Relaxed surfaces of RbMn4S8 (R-3m)

Miller indices refer to the conventional cell with roughly a = 6.7 Å, c = 24.8 Å. A slab's termination, or an adsorbate's site, needn't be the most stable one. Unless it was free, the lattice is the bulk crystal's, which may come from another functional.

A (0001) slab (16 Mn, 4 Rb and 32 S atoms, net moment 21.1 μB), relaxed in r2SCAN:
52
Lattice="6.7904 0 0 0 11.7613 0 0 0 32.3813" pbc="T T F"
Rb 0 11.731 8.276
S 3.395 3.952 10.743
S 1.728 6.807 10.737
S 5.062 6.807 10.737
S 3.395 9.78 10.749
S 1.675 0.946 10.77
S 5.115 0.946 10.77
S 0 3.887 10.761
S 0 9.779 10.764
Mn 3.395 7.803 12.043
Mn 0 1.945 12.083
Mn 3.395 1.978 12.092
Mn 1.703 4.876 12.054
Mn 5.088 4.876 12.054
Mn 0 7.777 12.052
Mn 1.702 10.752 12.07
Mn 5.088 10.752 12.07
S 1.651 2.949 13.399
S 5.14 2.949 13.399
S 0 5.825 13.371
S 3.395 5.856 13.359
S 1.722 8.8 13.36
S 5.069 8.8 13.36
S 0 11.73 13.372
S 3.395 11.691 13.38
Rb 0 3.956 16.218
Rb 3.395 9.766 16.163
S 0 2.03 19.001
S 3.395 1.992 19.009
S 1.674 4.921 19.021
S 5.117 4.921 19.021
S 0 7.865 19.022
S 3.395 7.896 19.01
S 1.745 10.773 18.982
S 5.046 10.773 18.982
Mn 3.395 0.015 20.298
Mn 1.693 2.97 20.311
Mn 5.097 2.97 20.311
Mn 0 5.918 20.338
Mn 3.395 5.945 20.329
Mn 1.692 8.845 20.327
Mn 5.098 8.845 20.327
Mn 0 11.743 20.289
S 1.72 1.015 21.611
S 5.071 1.015 21.611
S 0 3.941 21.633
S 3.395 3.943 21.617
S 1.667 6.915 21.644
S 5.124 6.915 21.644
S 0 9.77 21.638
S 3.395 9.835 21.62
Rb 3.395 1.991 24.105

A (01-15) slab (12 Mn, 3 Rb and 24 S atoms, net moment 18.6 μB), relaxed in r2SCAN with the first 13 atoms held:
39
Lattice="6.7904 0 0 3.3952 12.805 0 0 0 26.1205" pbc="T T F"
S 1.731 6.346 11.734
S 5.059 6.346 11.734
Mn 3.395 7.955 12.096
Mn 6.79 7.955 12.096
S 5.059 9.564 12.457
S 8.521 9.564 12.457
S 3.395 4.139 13.59
S 6.79 4.116 13.621
Mn 1.698 5.704 13.988
Mn 5.093 5.704 13.988
Rb 3.395 12.107 13.988
S 3.395 7.293 14.354
S 6.79 7.269 14.386
S 5.114 10.862 7.962
S 8.467 10.862 7.962
S 1.719 1.157 8.382
S 5.072 1.157 8.382
Mn 3.395 12.433 8.446
Mn 6.79 12.45 8.44
S 3.395 8.644 9.848
S 6.79 8.652 9.855
Rb 3.395 3.449 10.128
Mn 5.073 10.24 10.203
Mn 8.508 10.24 10.203
S 6.79 11.801 10.63
S 3.395 11.768 10.728
S 1.704 1.892 15.19
S 5.086 1.892 15.19
Mn 3.395 3.35 15.807
Mn 6.79 3.388 15.83
S 1.709 4.961 16.232
S 5.081 4.961 16.232
Rb 6.79 9.074 17.15
S 6.79 12.273 17.313
Mn 1.704 1.014 17.421
Mn 5.086 1.014 17.421
S 3.395 12.277 17.38
S 3.395 2.58 18.017
S 6.79 2.557 17.99

A (01-12) slab (8 Mn, 2 Rb and 16 S atoms, net moment 12 μB), relaxed in r2SCAN with the first 13 atoms held:
26
Lattice="6.7904 0 0 0 9.1257 0 0 0 24.5295" pbc="T T F"
S 1.731 3.651 10.592
S 5.059 3.651 10.592
Mn 0 2.036 10.93
Mn 3.395 2.036 10.93
Rb 3.395 6.599 10.93
S 1.731 0.422 11.269
S 5.059 0.422 11.269
S 0 2.363 13.299
S 3.395 2.371 13.26
Mn 1.698 0.773 13.586
Mn 5.093 0.773 13.586
S 0 8.301 13.911
S 3.395 8.31 13.872
S 0 4.521 7.599
S 3.395 4.548 7.664
Mn 1.686 3.21 8.335
Mn 5.104 3.21 8.335
S 0 1.562 8.643
S 3.395 1.595 8.631
S 1.675 1.216 15.922
S 5.115 1.216 15.922
Rb 0 4.512 16.106
Mn 0 8.697 16.196
Mn 3.395 8.721 16.227
S 1.675 7.359 16.918
S 5.116 7.359 16.918

A (02-21) slab (16 Mn, 4 Rb and 32 S atoms, net moment 23.9 μB), relaxed in r2SCAN with the first 21 atoms held:
52
Lattice="6.7904 0 0 -3.3952 16.5974 0 0 0 26.9565" pbc="T T F"
S 1.731 5.049 11.492
S 5.059 5.049 11.492
S 0 13.341 11.55
S 3.395 13.337 11.51
Mn 0 3.628 12.33
Mn 3.395 3.628 12.33
Mn -1.698 11.927 12.33
Mn 1.698 11.927 12.33
S 0 10.518 13.149
S 3.395 10.513 13.11
S 1.731 2.208 13.167
S 5.059 2.208 13.167
Rb 0 15.903 13.789
S 3.395 4.691 14.43
S -1.664 13.001 14.412
S 1.664 13.001 14.412
S 0 4.695 14.469
Mn 1.698 3.281 15.249
Mn 5.093 3.281 15.249
Mn 0 11.58 15.249
Mn 3.395 11.58 15.249
S 3.395 4.857 8.327
S -1.715 13.178 8.31
S 1.715 13.178 8.31
S 0 4.934 8.392
Rb 3.395 15.907 8.996
Mn 1.689 3.887 9.482
Mn 5.101 3.887 9.482
Mn 0 12.166 9.452
Mn 3.395 12.174 9.458
Rb 3.395 7.762 10.144
S 0 2.415 10.275
S 3.395 2.446 10.285
S -1.71 10.735 10.275
S 1.71 10.735 10.275
S 3.395 1.829 15.935
S -1.695 10.099 15.919
S 1.695 10.099 15.919
S 0 1.856 16.047
Rb 0 7.339 17.249
S 1.676 4.394 17.314
S 5.114 4.394 17.314
S 0 12.618 17.31
S 3.395 12.664 17.306
Mn 0 2.881 18.049
Mn 3.395 2.92 18.047
Mn -1.718 11.134 17.996
Mn 1.718 11.134 17.996
S 3.395 9.971 18.973
S 1.666 1.865 19.107
S 5.125 1.865 19.107
S 0 10.125 19.101

A (10-11) slab (8 Mn, 2 Rb and 16 S atoms, net moment 12 μB), relaxed in r2SCAN with the first 9 atoms held:
26
Lattice="6.7904 0 0 -3.3952 8.4706 0 0 0 27.0124" pbc="T T F"
Rb 0 0 12.086
Mn -1.698 4.235 12.086
Mn 1.698 4.235 12.086
S 0 3.177 13.306
S 3.395 3.194 13.341
S -1.731 5.961 13.671
S 1.731 5.961 13.671
Mn 0 4.916 14.947
Mn 3.395 4.916 14.947
S -1.666 4.219 7.979
S 1.666 4.219 7.979
Mn 0 3.635 9.322
Mn 3.395 3.604 9.341
S 1.677 2.476 10.54
S 5.114 2.476 10.54
S 0 5.293 10.84
S 3.395 5.36 10.939
S 1.707 3.724 16.053
S 5.084 3.724 16.053
S 0 6.622 16.608
S 3.395 6.563 16.598
Mn -1.684 5.357 17.727
Mn 1.684 5.357 17.727
Rb 3.395 1.456 17.909
S 0 4.587 19.039
S 3.395 4.665 19.073

A (01-18) slab (16 Mn, 4 Rb and 32 S atoms, net moment 24.2 μB), relaxed in r2SCAN with the first 19 atoms held:
52
Lattice="6.7904 0 0 0 17.7151 0 0 0 27.5387" pbc="T T F"
Mn 1.698 1.049 12.053
Mn 5.093 1.049 12.053
S 1.731 14.666 12.725
S 5.059 14.666 12.725
S 0 2.523 12.751
S 3.395 2.493 12.777
Rb 0 7.304 13.421
Mn 0 16.161 13.421
Mn 3.395 16.161 13.421
S 0 12.085 14.091
S 3.395 12.115 14.065
S 1.731 17.656 14.118
S 5.059 17.656 14.118
Mn 1.698 13.558 14.789
Mn 5.093 13.558 14.789
S 1.664 9.461 15.46
S 5.126 9.461 15.46
S 0 15.002 15.512
S 3.395 15.032 15.486
Rb 0 0.461 8.187
S 0 4.977 8.801
S 3.395 4.975 8.767
Mn 1.702 6.409 9.635
Mn 5.088 6.409 9.635
S 0 7.912 10.02
S 3.395 7.924 9.956
S 1.731 2.32 10.053
S 5.059 2.32 10.053
Mn 0 3.769 10.778
Mn 3.395 3.823 10.817
Rb 3.395 10.859 11.093
S 0 17.305 11.293
S 3.395 17.288 11.333
S 1.708 5.095 11.705
S 5.082 5.095 11.705
Mn 3.395 10.94 16.148
Mn 0 10.959 16.175
Rb 3.395 2.434 16.285
S 0 6.937 16.673
S 3.395 6.871 16.779
S 1.693 12.431 16.849
S 5.098 12.431 16.849
Mn 1.675 8.318 17.514
Mn 5.115 8.318 17.514
S 0 9.797 18.211
S 3.395 9.792 18.194
S 1.728 4.296 18.504
S 5.063 4.296 18.504
Mn 0 5.802 18.771
Mn 3.395 5.785 18.763
S 1.723 7.232 19.573
S 5.067 7.232 19.573

A (10-14) slab (12 Mn, 3 Rb and 24 S atoms, net moment 18.7 μB), relaxed in r2SCAN with the first 20 atoms held:
39
Lattice="6.7904 0 0 0 11.3748 0 0 0 30.3093" pbc="T T F"
Rb 3.395 4.054 12.21
Mn 0 9.741 12.21
Mn 3.395 9.741 12.21
S 0 0.661 12.732
S 3.395 0.694 12.754
S 1.664 9.479 13.839
S 5.126 9.479 13.839
Mn 1.698 0.393 14.34
Mn 5.093 0.393 14.34
S 1.731 2.681 14.842
S 5.059 2.681 14.842
S 0 0.092 15.927
S 3.395 0.125 15.949
Mn 0 2.42 16.471
Mn 3.395 2.42 16.471
Rb 0 8.107 16.471
S 0 4.748 17.014
S 3.395 4.715 16.992
S 1.731 2.158 18.099
S 5.059 2.158 18.099
Rb 0 9.958 7.834
S 3.395 7.465 8.711
S 0 6.998 8.849
Mn 1.72 7.601 10.271
Mn 5.071 7.601 10.271
S 1.698 10.074 10.642
S 5.092 10.074 10.642
S 0 7.439 11.895
S 3.395 7.356 11.936
Mn 1.719 4.443 18.613
Mn 5.071 4.443 18.613
S 1.687 6.734 19.091
S 5.103 6.734 19.091
S 3.395 4 20.163
S 0 4.123 20.192
Mn 0 6.303 20.706
Mn 3.395 6.266 20.671
S 1.682 6.391 22.164
S 5.108 6.391 22.164

A (11-20) slab (16 Mn, 4 Rb and 32 S atoms, net moment 24 μB), relaxed in r2SCAN:
52
Lattice="9.1257 0 0 4.073 10.6206 0 0 0 29.5475" pbc="T T F"
S 10.105 5.825 7.78
S 9.9 10.024 7.852
Mn 10.002 7.904 8.431
Rb 8.305 1.221 9.386
S 1.867 3.092 9.564
S 5.018 2.188 9.704
Mn 11.103 5.347 9.785
S 8.317 8.248 9.825
Mn 8.784 10.58 9.819
S 11.637 7.648 9.897
Mn 3.349 2.62 11.223
S 2.946 0.293 11.328
S 3.666 4.934 11.389
S 9.432 5.613 11.511
Mn 9.912 7.882 11.534
S 10.395 10.191 11.6
S 1.713 2.9 13
Mn 11.114 5.22 13.048
Mn 8.651 10.578 13.024
S 4.916 2.267 13.053
S 8.282 8.255 13.123
Rb 6.53 5.309 13.181
S 11.505 7.531 13.156
S 2.969 0.244 14.735
Mn 3.287 2.566 14.684
S 3.575 4.892 14.753
S 9.568 5.554 14.813
S 10.174 10.203 14.795
Mn 9.886 7.876 14.863
S 4.906 2.221 16.391
S 1.682 2.945 16.424
Rb 13.129 10.619 16.367
Mn 2.051 5.268 16.523
S 11.515 7.578 16.494
S 8.312 8.21 16.548
Mn 8.588 10.53 16.5
S 3.796 4.88 17.948
S 2.833 0.302 18.037
Mn 3.312 2.572 18.013
S 9.545 5.603 18.219
S 10.265 10.245 18.159
Mn 9.948 7.93 18.325
S 5.038 2.337 19.651
S 1.717 2.938 19.722
Mn 2.184 5.27 19.728
Mn 4.504 0.036 19.762
S 11.617 7.499 19.843
S 8.466 8.402 19.983
Rb 5.779 6.531 20.162
Mn 3.403 2.594 21.116
S 3.301 4.714 21.696
S 3.506 0.515 21.767

A (20-25) slab (20 Mn, 5 Rb and 40 S atoms, net moment 30.2 μB), relaxed in r2SCAN with the first 35 atoms held:
65
Lattice="6.7904 0 0 -3.3952 19.1753 0 0 0 31.5741" pbc="T T F"
S 1.664 3.156 12.983
S 5.126 3.156 12.983
S 3.395 12.746 13.004
S 0 12.774 13.033
Rb 0 16.17 13.249
S 0 0.418 13.494
S 3.395 0.39 13.466
S -1.731 10.007 13.515
S 1.731 10.007 13.515
Mn 0 2.54 14.513
Mn 3.395 2.54 14.513
Mn -1.698 12.127 14.513
Mn 1.698 12.127 14.513
S 0 4.661 15.532
S -1.664 14.247 15.511
S 1.664 14.247 15.511
S 3.395 4.689 15.56
Rb 3.395 8.085 15.776
S 1.664 1.923 16.042
S 5.126 1.923 16.042
S 0 11.508 16.021
S 3.395 11.481 15.993
Mn 1.698 4.042 17.04
Mn 5.093 4.042 17.04
Mn 0 13.63 17.04
Mn 3.395 13.63 17.04
S 1.731 6.162 18.038
S 5.059 6.162 18.038
S 0 15.752 18.059
S 3.395 15.779 18.087
Rb 0 0 18.304
S 0 3.396 18.52
S 3.395 3.423 18.549
S -1.664 13.013 18.57
S 1.664 13.013 18.57
Rb 3.395 11.748 7.696
S 3.395 8.652 8.136
S 0 9.197 8.101
Mn 1.673 8.947 9.644
Mn 5.117 8.947 9.644
S 3.395 1.11 10.452
S 0 1.289 10.459
S -1.706 11.246 10.512
S 1.706 11.246 10.512
Rb 0 4.817 10.593
S 0 8.271 11.181
S 3.395 8.422 11.188
Mn 1.7 1.075 11.967
Mn 5.091 1.075 11.967
Mn 0 10.55 11.96
Mn 3.395 10.594 11.987
Mn 3.395 5.436 19.545
Mn 0 5.519 19.54
Mn -1.677 15.125 19.578
Mn 1.677 15.125 19.578
S -1.707 17.251 20.557
S 1.707 17.251 20.557
S 1.733 5.309 21.013
S 5.057 5.309 21.013
S 0 14.351 20.993
S 3.395 14.459 21.045
Mn 0 16.44 21.992
Mn 3.395 16.47 22.035
S -1.711 16.219 23.474
S 1.711 16.219 23.474

A (12-32) slab (20 Mn, 5 Rb and 40 S atoms, net moment 31 μB), relaxed in r2SCAN with the first 26 atoms held:
65
Lattice="11.3748 0 0 0.786 13.2242 0 0 0 28.2053" pbc="T T F"
S 5.426 0.275 12.298
S 11.499 6.859 12.325
Mn 7.714 0.751 12.459
Mn 2.42 7.363 12.459
S 10.003 1.228 12.62
S 4.715 7.868 12.593
S 4.145 10.955 13.413
S 9.479 4.375 13.456
Mn 0.393 4.869 13.553
S 2.681 5.362 13.65
Rb 0.786 11.481 13.553
Mn 6.473 11.481 13.553
S 8.802 12.006 13.693
S 7.446 1.87 14.513
S 2.158 8.51 14.486
Mn 9.741 2.374 14.647
Mn 4.447 8.986 14.647
S 0.661 2.879 14.781
S 6.735 9.463 14.808
S 11.466 5.966 15.601
S 6.212 12.61 15.644
Mn 2.42 6.492 15.741
Rb 8.107 6.492 15.741
Mn 8.5 13.104 15.741
S 10.003 0.373 15.837
S 4.748 7.017 15.88
S 7.914 3.188 7.663
S 0.422 4.825 8.192
Mn 9.812 3.906 8.491
S 5.704 0.768 8.812
Mn 7.787 1.534 9.274
S 10.136 1.946 9.49
S 4.455 11.567 9.889
S 9.435 5.234 10.247
Mn 0.41 5.648 10.336
S 2.501 6.501 10.29
Rb 3.985 3.277 10.354
Mn 6.52 12.327 10.356
S 8.846 12.773 10.478
S 2.373 9.177 10.989
S 7.447 2.774 11.329
Mn 9.74 3.219 11.43
Mn 4.502 9.88 11.385
S 6.825 10.299 11.549
S 0.676 3.607 11.625
S 4.168 10.245 16.593
S 9.437 3.564 16.687
Mn 0.37 3.918 16.764
Mn 6.49 10.632 16.824
S 8.774 11.082 16.871
S 2.501 4.588 17.026
Rb 3.714 1.589 17.641
S 2.283 7.641 17.741
S 7.362 1.079 17.767
Mn 9.686 1.526 17.92
Mn 4.421 8.327 17.859
S 6.768 8.564 17.949
S 0.468 2.28 18.287
S 6.05 11.971 18.753
Mn 8.389 12.327 19.024
Rb 11.705 10.075 19.285
S 10.473 13.142 19.526
Mn 6.363 9.952 19.722
S 4.242 9.185 19.932
S 8.4 10.508 20.458

A (11-29) slab (20 Mn, 5 Rb and 40 S atoms, net moment 31.1 μB), relaxed in r2SCAN with the first 19 atoms held:
65
Lattice="11.7613 0 0 -1.9602 13.1017 0 0 0 26.5775" pbc="T T F"
S 10.762 3.016 12.248
Mn 0 5.135 12.221
Mn 5.881 5.135 12.221
S 0.999 7.254 12.194
S 6.88 7.306 12.152
S 4.881 2.964 12.29
S 3.882 5.96 13.241
S 9.801 5.955 13.234
S 1.999 1.67 13.336
S 7.841 1.676 13.343
Mn 2.94 3.815 13.289
Mn 8.821 3.815 13.289
Rb 7.841 10.366 13.289
S 6.88 4.615 14.33
S 0.999 4.667 14.288
S 10.762 0.325 14.425
S 4.881 0.377 14.383
Mn 0 2.496 14.356
Mn 5.881 2.496 14.356
S 2.019 10.561 7.616
S -0.99 8.388 8.12
S 4.754 8.456 8.141
Mn 0.017 10.362 8.515
S 9.838 11.365 8.926
S 1.893 6.939 9.132
S 7.86 7.136 9.096
Rb 9.955 2.458 9.162
Mn 2.882 9.08 9.179
Mn 8.881 9.263 9.293
S 10.772 5.675 10.131
Mn 5.874 7.951 10.057
S 6.896 10.021 10.068
S 4.924 5.697 10.152
Mn -0.008 7.79 10.178
S 1.013 9.882 10.468
S 1.963 4.321 11.21
S 7.851 4.324 11.19
Mn 2.975 6.472 11.16
Mn 8.803 6.501 11.151
S 3.946 8.626 11.22
Rb 1.888 12.992 11.159
S 9.886 8.539 11.367
S -0.046 12.18 15.345
Mn 2.947 1.169 15.417
Mn 8.819 1.172 15.429
S 3.927 3.318 15.367
S 9.742 3.329 15.383
Rb 1.415 8.194 15.385
S 5.877 12.121 15.448
S 8.838 10.849 16.347
S 6.844 1.938 16.447
S 1.022 1.992 16.467
Mn 3.898 12.865 16.508
Mn -1.936 13.016 16.467
S 2.931 10.828 16.883
S 3.927 0.651 17.497
S 9.848 0.783 17.481
Mn 0.894 11.654 17.54
Mn 6.933 11.66 17.507
Rb 7.811 4.847 17.559
S -0.007 9.598 18.09
Mn 9.813 10.662 18.348
S 4.896 12.054 18.415
S -0.96 12.687 18.568
S 7.836 10.542 19.307

A (10-17) slab (16 Mn, 4 Rb and 32 S atoms, net moment 23.7 μB), relaxed in r2SCAN with the first 32 atoms held:
52
Lattice="6.7904 0 0 -3.3952 16.0059 0 0 0 31.1637" pbc="T T F"
S 0 1.91 12.384
S 3.395 1.948 12.396
Mn 0 15.565 12.491
Mn 3.395 15.565 12.491
S 0 13.176 12.587
S 3.395 13.214 12.599
S 1.731 4.419 13.88
S 5.059 4.419 13.88
Mn 1.698 2.08 14.005
Mn 5.093 2.08 14.005
Rb 0 10.083 14.005
S -1.731 15.746 14.131
S 1.731 15.746 14.131
S 0 6.989 15.423
S 3.395 6.952 15.411
Mn 0 4.6 15.519
Mn 3.395 4.6 15.519
S 0 2.211 15.615
S 3.395 2.249 15.627
S -1.664 9.461 16.907
S 1.664 9.461 16.907
Mn 1.698 7.121 17.033
Mn 5.093 7.121 17.033
Rb 3.395 15.124 17.033
S 1.731 4.782 17.158
S 5.059 4.782 17.158
S 0 11.993 18.439
Mn 0 9.642 18.547
Mn 3.395 9.642 18.547
S 3.395 12.031 18.451
S 3.395 7.253 18.643
S 0 7.291 18.655
Rb 3.395 14.803 8.155
S 0 12.666 9.434
S 3.395 12.127 9.705
S -1.728 15.557 10.858
S 1.728 15.557 10.858
Mn -1.686 13.066 10.952
Mn 1.686 13.066 10.952
Rb 3.395 4.902 11.225
S -1.708 14.481 19.931
S 1.708 14.481 19.931
Mn -1.678 12.148 20.074
Mn 1.678 12.148 20.074
S -1.694 9.802 20.163
S 1.694 9.802 20.163
Mn 0 14.438 21.579
Mn 3.395 14.492 21.601
S 0 12.11 21.679
S 3.395 12.255 21.684
S -1.714 14.969 22.982
S 1.714 14.969 22.982

A (11-23) slab (16 Mn, 4 Rb and 32 S atoms, net moment 24.3 μB), relaxed in r2SCAN with the first 19 atoms held:
52
Lattice="9.1257 0 0 2.5264 11.4868 0 0 0 29.4564" pbc="T T F"
S 1.702 1.633 12.631
S 2.949 7.34 12.628
Mn 3.3 3.288 13.128
Mn 4.563 9.032 13.128
S 4.897 4.944 13.624
S 6.177 10.723 13.628
S 1.71 4.661 14.167
S 2.949 10.41 14.228
Mn 2.036 0.556 14.697
Rb 6.599 0.556 14.697
Mn 3.3 6.299 14.697
S 3.651 2.188 15.166
S 4.889 7.937 15.228
S 0.422 1.875 15.767
S 1.702 7.654 15.771
Mn 2.036 3.566 16.267
Mn 3.3 9.31 16.267
S 3.651 5.258 16.767
S 4.897 10.965 16.763
S 5.529 9.897 7.984
S 5.912 1.673 8.64
Rb 8.919 0.022 8.7
Mn 4.304 0.096 8.71
S 4.178 7.219 9.533
S 2.737 1.5 9.574
Mn 5.575 8.884 10.043
Mn 4.581 2.909 10.059
S 6.053 4.62 10.379
S 7.386 10.353 10.559
S 2.973 4.372 11.031
S 4.076 10.244 11.205
Mn 4.587 6.008 11.441
Mn 3.295 0.32 11.61
Rb 8.961 5.796 11.584
S 6.157 7.68 12.005
S 4.902 1.858 12.183
S 9.581 4.997 17.172
S 10.815 10.675 17.342
Mn 2.098 6.6 17.76
Mn 0.735 0.83 17.93
S 3.77 8.14 18.234
S 2.421 2.441 18.315
Rb 6.499 5.876 18.577
S 9.536 7.933 18.777
S 8.405 2.285 18.956
Mn 9.951 3.869 19.266
Mn 2.146 9.473 19.319
S 2.531 5.462 19.782
S 3.46 11.189 19.889
Mn 10.144 6.853 20.618
S 8.81 5.115 20.883
S 11.018 8.664 21.452

A (21-31) slab (20 Mn, 5 Rb and 40 S atoms, net moment 30.5 μB), relaxed in r2SCAN with the first 30 atoms held:
65
Lattice="9.1257 0 0 1.5466 16.2887 0 0 0 29.0549" pbc="T T F"
S 1.702 3.623 12.25
S 7.022 11.787 12.28
S 4.889 3.024 12.377
S 1.124 11.125 12.421
Mn 4.563 0.708 12.871
Mn 9.899 8.852 12.871
S 9.548 6.58 13.321
S 5.783 14.68 13.365
S 3.651 5.917 13.463
S 8.97 14.081 13.492
Mn 3.3 3.658 13.978
Rb 4.073 11.803 13.978
Mn 8.636 11.803 13.978
S 2.949 1.4 14.494
S 8.301 9.524 14.464
S 6.177 0.737 14.635
S 2.363 8.926 14.591
Mn 2.036 6.609 15.085
Mn 7.373 14.753 15.085
S 7.022 12.481 15.535
S 1.71 4.293 15.579
S 4.897 3.694 15.706
S 1.124 11.818 15.676
Mn 4.563 1.415 16.192
Rb 9.126 1.415 16.192
Mn 9.899 9.56 16.192
S 9.548 7.301 16.707
S 5.775 15.425 16.677
S 3.651 6.639 16.848
S 8.962 14.827 16.805
S 1.929 7.252 7.921
S 1.91 2.948 8.826
Mn 1.952 5.213 8.849
S 9.857 10.211 8.935
Mn 0.786 8.106 9.648
Rb 0.013 0.022 9.96
S 8.654 13.311 10.026
S 9.377 5.842 10.196
S 3.781 5.283 10.251
Mn 3.24 3.025 10.659
Mn 8.641 11.088 10.663
S 3.104 0.814 11.093
S 8.254 8.793 11.151
S 2.359 8.177 11.271
S 7.594 16.209 11.29
Mn 2.046 5.886 11.759
Mn 7.469 14.022 11.798
Rb 6.573 5.985 11.961
Mn 8.629 12.523 17.239
Mn 3.267 4.379 17.313
S 8.227 10.259 17.645
S 3.231 2.199 17.938
S 2.415 9.597 17.877
S 5.836 1.391 18.154
Mn 1.996 7.307 18.392
Mn 7.324 15.432 18.42
Rb 6.766 7.462 18.751
S 6.912 13.104 18.764
S 10.317 12.564 18.875
S 2.163 5.173 19.127
Mn 9.903 10.262 19.429
S 9.862 8.092 20.115
Mn 8.61 13.107 20.209
S 8.411 15.284 20.434
S 8.76 11.168 21.217

A (21-34) slab (20 Mn, 5 Rb and 40 S atoms, net moment 30.9 μB), relaxed in r2SCAN with the first 30 atoms held:
65
Lattice="9.1257 0 0 -4.073 17.2405 0 0 0 28.9818" pbc="T T F"
S 6.177 4.247 12.092
S -0.422 12.814 12.133
S 4.228 6.784 12.635
S -2.363 15.428 12.666
Mn 4.563 2.674 12.891
Mn -2.036 11.295 12.891
Rb 2.526 11.295 12.891
S 7.415 7.161 13.117
S 0.824 15.805 13.148
S 5.475 9.775 13.65
S 2.949 1.102 13.691
Mn 5.826 5.647 13.937
Mn -0.773 14.268 13.937
S 6.177 1.52 14.225
S -0.422 10.192 14.183
S -2.371 12.73 14.727
S 4.237 4.134 14.757
Rb 0 0 14.983
Mn 4.563 0 14.983
Mn -2.036 8.62 14.983
S 7.424 4.511 15.239
S 0.816 13.107 15.209
S -1.124 15.721 15.741
S 5.475 7.048 15.782
Mn 5.826 2.973 16.029
Mn -0.773 11.593 16.029
S -0.422 7.465 16.316
S 2.104 16.138 16.275
S 4.228 1.435 16.818
S -2.363 10.079 16.849
S 3.156 1.065 7.969
S 4.242 4.194 8.877
Mn -1.856 16.606 9.014
S -3.256 14.842 9.077
Mn 3.258 2.397 9.849
S 5.82 7.032 9.968
S -0.224 15.439 10.08
Rb -0.209 5.562 10.547
Rb 3.213 16.114 10.473
S 1.611 0.816 10.681
Mn 4.525 5.321 10.815
Mn -1.999 13.993 10.799
S 4.934 1.228 11.13
S -1.712 9.763 11.163
S 5.594 12.484 11.585
S 2.857 3.837 11.679
Mn 5.911 8.259 11.859
Mn -0.788 16.911 11.888
Mn 7.056 5.927 17.073
Mn 0.554 14.601 17.067
S 7.444 1.794 17.291
Rb 2.609 6.343 17.638
S 5.404 4.458 17.771
S 0.577 10.951 17.874
Mn 5.756 0.366 18.076
S -0.58 12.658 18.131
S -0.368 4.737 18.24
Mn -0.867 8.91 18.204
S 6.571 7.392 18.885
S 0.583 15.851 18.944
Mn 7.055 3.284 19.082
S 0.485 7.903 19.737
S 5.806 1.565 19.927
Mn -0.935 6.138 19.937
S 7.141 4.511 20.999
